Relaxed point defects in CuAlTeS (Cc)

Each is one defect in a periodic cell, named by the atoms that it adds and removes. Nearby atoms may have rearranged, and its site needn't be the most stable one. Unless it was free, the lattice is the bulk crystal's, which may come from another functional.

One S vacancy (Al16Cu16S15Te16), relaxed in r2SCAN:
63
Lattice="-8.0033 -8.001 -0.0038 8.0033 -8.001 0.0038 -23.7937 0 11.2149" pbc="T T T"
Cu -3.944 -10.85 0.036
Cu 4.021 -10.818 0.017
Al -3.688 -7.156 0.019
Cu -0.018 -6.798 0.013
Al 0.369 -3.066 0.009
Al 0.513 -11.472 0.082
Cu 0.393 -14.068 0.556
Te 0.227 -9.1 1.32
S -3.777 -8.982 1.408
Te -7.778 -8.796 1.384
S 0.214 -4.928 1.398
S -3.76 -0.979 1.406
Te -3.609 -13.004 1.463
Te -3.924 -4.978 1.457
Cu -6.632 -4.727 2.271
Al -9.225 -4.938 2.723
Cu -5.904 -13.203 2.772
Cu -1.902 -9.259 2.777
Cu -9.916 -9.175 2.817
Al -5.583 -8.815 2.831
Al -1.63 -4.842 2.793
Al -5.61 -0.852 2.757
Te -9.731 -15.057 4.168
S -9.737 -11.023 4.195
Te -5.73 -11.038 4.187
S -13.715 -7.046 4.174
Te -9.71 -7.035 4.25
S -5.738 -7 4.206
S -9.673 -3.095 4.157
Te -5.817 -3.057 4.155
Cu -11.905 -14.812 5.578
Al -11.572 -11.198 5.573
Cu -15.935 -10.78 5.634
Cu -7.891 -10.799 5.603
Al -15.533 -7.157 5.582
Al -7.496 -7.183 5.636
Cu -11.904 -6.83 5.612
Al -11.491 -3.188 5.553
Te -15.676 -12.979 7.031
Te -19.673 -8.997 6.975
S -15.671 -8.963 7.016
Te -11.697 -9.002 7.036
S -19.678 -4.99 6.998
Te -15.687 -4.976 6.996
S -11.648 -4.992 6.995
S -15.666 -0.996 7.038
Cu -17.837 -13.227 8.431
Cu -21.816 -9.195 8.411
Al -17.494 -8.831 8.42
Cu -17.859 -5.228 8.414
Al -21.478 -4.84 8.431
Al -13.463 -4.821 8.379
Cu -13.864 -9.182 8.465
Al -17.467 -0.912 8.461
S -21.579 -11.026 9.782
Te -17.621 -11.037 9.824
S -25.664 -7.056 9.832
Te -21.627 -7.026 9.844
S -17.595 -7.037 9.821
Te -21.736 -14.962 9.881
Te -25.557 -11.111 9.875
S -21.583 -3.016 9.853
Al -19.392 -7.156 11.213

P in place of one S atom (Al24Cu24PS23Te24, charge -1), relaxed in r2SCAN:
96
Lattice="-12.1132 0 -5.619 -0.2164 8.001 -11.2264 -0.2164 -8.001 -11.2264" pbc="T T T"
Al -10.148 -0.821 -25.279
S -10.25 0.957 -23.837
Al -12.1 0.844 -22.491
Al -4.059 0.871 -22.457
Cu -8.422 1.215 -22.448
S -12.216 -0.959 -21.064
Te -8.211 -0.963 -21.055
S -4.2 -0.961 -21.06
Te -12.234 3.033 -21.069
S -8.219 3.044 -21.058
Cu -10.385 -1.192 -19.668
Al -6.006 -0.844 -19.657
Cu -6.39 2.787 -19.654
Al -10.031 3.161 -19.668
Al -10.015 -4.836 -19.641
Cu -2.374 -1.188 -19.641
S -10.153 -3.008 -18.279
S -2.151 -3.028 -18.256
Te -10.177 0.975 -18.259
S -10.163 4.973 -18.257
Te -6.168 -3.03 -18.244
S -6.162 0.969 -18.249
Te -2.2 0.983 -18.247
Al -7.975 0.837 -16.852
Al -3.964 4.846 -16.855
Al -11.944 -3.223 -16.812
Al -3.957 -3.156 -16.848
Cu -8.342 -2.796 -16.846
Cu -0.33 -2.79 -16.837
Cu -4.337 1.204 -16.833
Al -11.965 4.846 -16.836
Cu -8.336 5.218 -16.844
Te -12.125 -0.96 -15.464
Te -12.13 7.039 -15.462
P -12.029 -5.05 -15.446
Te -8.109 -4.962 -15.429
S -4.072 -4.968 -15.446
S -8.111 -0.969 -15.441
Te -4.13 -0.974 -15.438
S -12.103 3.021 -15.447
Te -8.124 3.031 -15.444
S -4.106 3.035 -15.44
S -8.11 7.045 -15.444
Al -5.895 -4.847 -14.061
Al -9.939 -0.855 -14.05
Cu -10.299 -5.244 -14.042
Cu -2.261 -5.189 -14.018
Cu -6.282 -1.216 -14.034
Al -1.918 -0.86 -14.043
Cu -10.279 2.794 -14.031
Cu -2.273 2.797 -14.037
Al -5.915 3.155 -14.044
Cu -6.284 6.805 -14.031
S -2.055 -7.043 -12.663
Te -6.053 -7.025 -12.638
Te -10.056 -3.041 -12.64
S -6.039 -3.039 -12.645
Te -2.049 -3.018 -12.626
S -10.046 0.966 -12.638
Te -6.063 0.965 -12.637
S -2.05 0.969 -12.646
Te -10.066 4.98 -12.644
S -6.049 4.972 -12.642
Te -2.057 4.969 -12.633
Cu -0.266 -6.758 -11.229
Al -7.855 -3.149 -11.249
Cu -4.213 -2.806 -11.227
Al -3.851 0.837 -11.235
Al -11.857 0.851 -11.236
Cu -8.223 1.21 -11.227
Cu -0.227 1.2 -11.226
Al -7.862 4.853 -11.238
Cu -4.22 5.212 -11.229
Te -4.025 -4.965 -9.808
S -11.998 -0.969 -9.838
Te -7.999 -0.968 -9.831
S -3.987 -0.972 -9.828
Te -12.005 3.037 -9.826
S -7.992 3.039 -9.833
Te -4.007 3.03 -9.828
Al -1.74 -4.832 -8.479
Cu -10.164 -1.202 -8.432
Cu -2.154 -1.215 -8.42
Al -5.798 -0.844 -8.427
Cu -6.167 2.798 -8.42
Al -1.798 3.155 -8.427
Te -5.96 -3.036 -7.024
S -1.957 -3.033 -7.016
Te -9.957 0.964 -7.031
S -5.935 0.972 -7.024
Te -1.95 0.969 -7.02
Cu -0.118 -2.791 -5.629
Al -7.76 0.863 -5.627
Cu -4.108 1.212 -5.616
Te -3.915 -0.969 -4.216
Al -1.705 -0.849 -2.826

P in place of one S atom (Al24Cu24PS23Te24, atomic moments summing to 0.8 μB), relaxed in r2SCAN:
96
Lattice="-12.1132 0 -5.619 -0.2164 8.001 -11.2264 -0.2164 -8.001 -11.2264" pbc="T T T"
Al -10.133 -0.855 -25.275
S -10.272 0.936 -23.839
Al -12.114 0.844 -22.465
Cu -8.434 1.212 -22.454
Al -4.063 0.862 -22.443
S -12.22 -0.967 -21.055
Te -8.217 -0.96 -21.059
S -4.201 -0.967 -21.054
Te -12.233 3.037 -21.053
S -8.215 3.034 -21.054
Al -10.015 -4.829 -19.656
Cu -10.382 -1.184 -19.669
Al -6.01 -0.841 -19.655
Al -10.03 3.16 -19.654
Cu -2.378 -1.188 -19.634
Cu -6.385 2.79 -19.641
S -10.14 -3.003 -18.287
S -2.149 -3.028 -18.255
Te -10.175 0.976 -18.252
Te -6.168 -3.03 -18.249
S -6.161 0.967 -18.243
Te -2.204 0.977 -18.233
S -10.159 4.973 -18.248
Al -3.956 -3.153 -16.851
Cu -12.312 -6.782 -16.814
Al -11.919 -3.175 -16.816
Cu -8.337 -2.791 -16.848
Cu -0.332 -2.791 -16.834
Al -7.973 0.841 -16.843
Cu -4.345 1.201 -16.82
Al -11.967 4.826 -16.84
Al -3.973 4.849 -16.836
Cu -8.334 5.213 -16.835
Te -12.14 -0.942 -15.46
P -12.033 -5.017 -15.442
Te -8.102 -4.967 -15.442
S -4.073 -4.97 -15.445
S -8.108 -0.972 -15.438
Te -4.126 -0.979 -15.429
S -12.103 3.019 -15.439
Te -8.127 3.032 -15.435
S -4.107 3.032 -15.431
Te -12.122 7.012 -15.446
S -8.099 7.036 -15.438
Al -9.94 -0.842 -14.062
Cu -10.278 -5.249 -14.039
Cu -2.265 -5.197 -14.013
Al -5.884 -4.844 -14.049
Cu -6.281 -1.211 -14.031
Al -1.914 -0.855 -14.03
Cu -10.28 2.788 -14.027
Cu -2.275 2.798 -14.03
Al -5.917 3.152 -14.038
Cu -6.276 6.801 -14.025
Te -6.055 -7.025 -12.633
S -2.031 -7.025 -12.621
Te -10.087 -3.042 -12.648
S -6.048 -3.034 -12.636
Te -2.046 -3.023 -12.618
S -10.048 0.96 -12.636
Te -6.067 0.962 -12.63
S -2.052 0.972 -12.64
Te -10.065 4.965 -12.631
S -6.045 4.971 -12.64
Te -2.061 4.97 -12.626
Al -7.864 -3.163 -11.243
Cu -4.217 -2.81 -11.225
Al -11.861 0.85 -11.24
Al -3.855 0.84 -11.232
Cu -8.224 1.211 -11.229
Cu -0.227 1.21 -11.23
Al -7.855 4.851 -11.24
Cu -4.222 5.209 -11.224
Te -4.02 -4.966 -9.803
S -11.995 -0.963 -9.829
Te -8.019 -0.97 -9.835
S -3.993 -0.976 -9.828
Te -12.011 3.034 -9.828
S -7.99 3.038 -9.835
Te -4.01 3.032 -9.827
Al -1.753 -4.827 -8.44
Cu -10.168 -1.204 -8.421
Cu -2.165 -1.215 -8.414
Al -5.803 -0.85 -8.431
Cu -6.167 2.797 -8.422
Al -1.802 3.154 -8.428
Te -5.963 -3.032 -7.017
S -1.961 -3.024 -6.998
Te -9.936 0.968 -7.032
S -5.932 0.97 -7.03
Te -1.956 0.968 -7.02
Cu -0.121 -2.787 -5.611
Al -7.737 0.843 -5.623
Cu -4.111 1.207 -5.613
Te -3.907 -0.959 -4.198
Al -1.693 -0.842 -2.805

One interstitial H atom (Al12Cu12HS12Te12, charge +1), relaxed in r2SCAN:
49
Lattice="-3.8935 -8.001 5.6113 3.8935 -8.001 -5.6113 8.1115 -4.0005 5.617" pbc="T T T"
Te 4.107 -8.957 -4.244
Al 6.31 -8.918 -2.853
Al 2.198 -4.835 -2.757
S 2.196 -11.014 -1.47
Te 6.148 -11.081 -1.432
S 6.169 -7.183 -1.352
Te 2.154 -7.049 -1.429
Al 0.35 -11.002 -0.159
Cu 3.989 -10.757 -0.053
Al 8.361 -11.163 -0.045
Al 4.331 -7.164 0.012
Al 0.331 -3.148 -0.03
S 0.029 -12.936 1.199
Te 4.252 -12.952 1.326
S 8.248 -12.966 1.359
S 4.225 -8.988 1.383
Te 8.21 -8.963 1.355
Te 0.194 -8.935 1.383
S 0.237 -4.963 1.366
Te 4.201 -4.972 1.384
H 1.195 -12.954 1.974
Cu 6.059 -17.227 2.757
Cu 10.066 -13.201 2.752
Al 6.446 -12.811 2.753
Cu 6.061 -9.202 2.775
Al 2.415 -8.852 2.762
Cu 2.049 -5.251 2.777
Al 6.418 -4.853 2.764
Al -1.578 -4.844 2.75
Cu 2.73 -13.281 3.273
Te 6.241 -15.02 4.13
S -1.74 -11.006 4.191
Te 2.246 -11.011 4.232
S 6.281 -11.02 4.173
S 2.276 -7.061 4.185
Te -1.73 -7.026 4.167
Te 6.257 -7.033 4.172
Cu 8.1 -18.843 5.52
Cu 4.121 -14.76 5.572
Al 4.49 -11.137 5.598
Cu 0.067 -10.811 5.598
Cu 8.101 -10.766 5.572
Al 0.464 -7.187 5.575
Cu 4.107 -6.788 5.572
S 4.342 -12.959 6.981
S 0.336 -8.987 6.983
Te 4.323 -8.952 6.99
Cu 6.146 -13.204 8.393
S 2.375 -11.034 9.769

One interstitial H atom (Al12Cu12HS12Te12, charge -1), relaxed in r2SCAN:
49
Lattice="-3.8935 -8.001 5.6113 3.8935 -8.001 -5.6113 8.1115 -4.0005 5.617" pbc="T T T"
Te 4.066 -9.158 -4.294
Cu 1.965 -9.301 -2.828
Al 6.199 -8.87 -2.832
Al 1.975 -4.763 -2.489
Te 6.114 -11.05 -1.385
Te 2.151 -7.143 -1.398
S 2.094 -11.065 -1.332
Al 0.419 -3.455 -0.275
Al 8.322 -11.151 0.018
Cu 3.953 -10.822 0.021
Al 4.321 -7.171 0.003
Cu -0.011 -6.842 0.021
Cu -0.085 -14.846 0.136
Al 0.291 -11.246 0.117
S 8.197 -12.957 1.436
Te 0.185 -8.998 1.435
S 4.164 -8.981 1.41
Te 8.126 -8.954 1.378
Te 4.156 -4.962 1.401
S 0.001 -13.003 1.534
Te 4.159 -12.976 1.457
S 0.196 -5.028 1.452
Cu 1.918 -13.223 2.778
Al 6.389 -12.833 2.838
Cu 5.994 -9.197 2.792
Al 2.373 -8.851 2.833
Cu 2.015 -5.24 2.841
Al -1.595 -4.836 2.843
Al 6.359 -4.835 2.813
Cu 6.051 -17.191 2.863
S 2.22 -15.045 4.193
Te 2.279 -11.05 4.221
S 6.272 -11.012 4.226
S -1.565 -10.8 4.237
Te 6.177 -7.011 4.199
Te 6.245 -15.011 4.254
H 8.639 -8.761 4.261
Te -1.816 -6.996 4.281
S 2.23 -7.049 4.254
Cu 4.047 -14.782 5.585
Al 4.467 -11.138 5.631
Al 0.41 -7.157 5.646
Cu 4.064 -6.772 5.646
Cu 0.196 -10.727 5.68
S 4.286 -12.959 7.018
Te 4.302 -8.956 7.052
S 0.315 -8.934 7.092
Cu 6.118 -13.086 8.403
S 2.35 -11.037 9.848

One interstitial H atom (Al12Cu12HS12Te12, atomic moments summing to 0.7 μB), loosely relaxed in r2SCAN:
49
Lattice="-3.8935 -8.001 5.6113 3.8935 -8.001 -5.6113 8.1115 -4.0005 5.617" pbc="T T T"
Te 4.071 -9.116 -4.296
Al 6.215 -8.879 -2.823
Al 2.266 -4.824 -2.785
Te 2.233 -7.11 -1.484
S 2.109 -11.033 -1.345
Te 6.129 -11.028 -1.347
Al 0.321 -3.472 -0.145
Al 0.289 -11.115 0.037
Al 8.328 -11.144 0.045
Cu 3.95 -10.821 0.024
Al 4.363 -7.163 0.036
Te 0.179 -8.825 1.339
S 0.181 -12.954 1.411
Te 4.166 -12.985 1.438
S 8.189 -12.965 1.441
S 4.161 -8.984 1.409
Te 4.154 -4.956 1.42
Te 8.154 -8.96 1.451
S 0.219 -4.955 1.645
Cu 6.015 -17.224 2.839
Cu 10.071 -13.305 2.756
Cu 1.997 -13.233 2.822
Al 6.37 -12.841 2.83
Cu 5.956 -9.206 2.816
Al 2.358 -8.819 2.813
Al 6.363 -4.831 2.828
Cu 2.086 -5.229 2.934
Al -1.653 -4.862 2.91
S 2.245 -15.06 4.213
Te 6.212 -15.032 4.227
S -1.706 -10.983 4.169
Te 2.208 -11.025 4.196
S 6.226 -11.025 4.23
Te 6.163 -7.02 4.211
Te -1.794 -7.058 4.271
S 2.24 -7.066 4.283
H 8.349 -9.033 4.627
Cu 8.214 -10.446 5.452
Cu 4.063 -14.802 5.63
Al 4.408 -11.14 5.627
Cu 0.072 -10.781 5.616
Cu 8.056 -18.842 5.686
Al 0.414 -7.177 5.657
Cu 4.064 -6.789 5.669
S 4.276 -12.961 7.023
S 0.292 -8.984 7.058
Te 4.292 -8.971 7.065
Cu 6.154 -13.162 8.374
S 2.344 -11.034 9.86
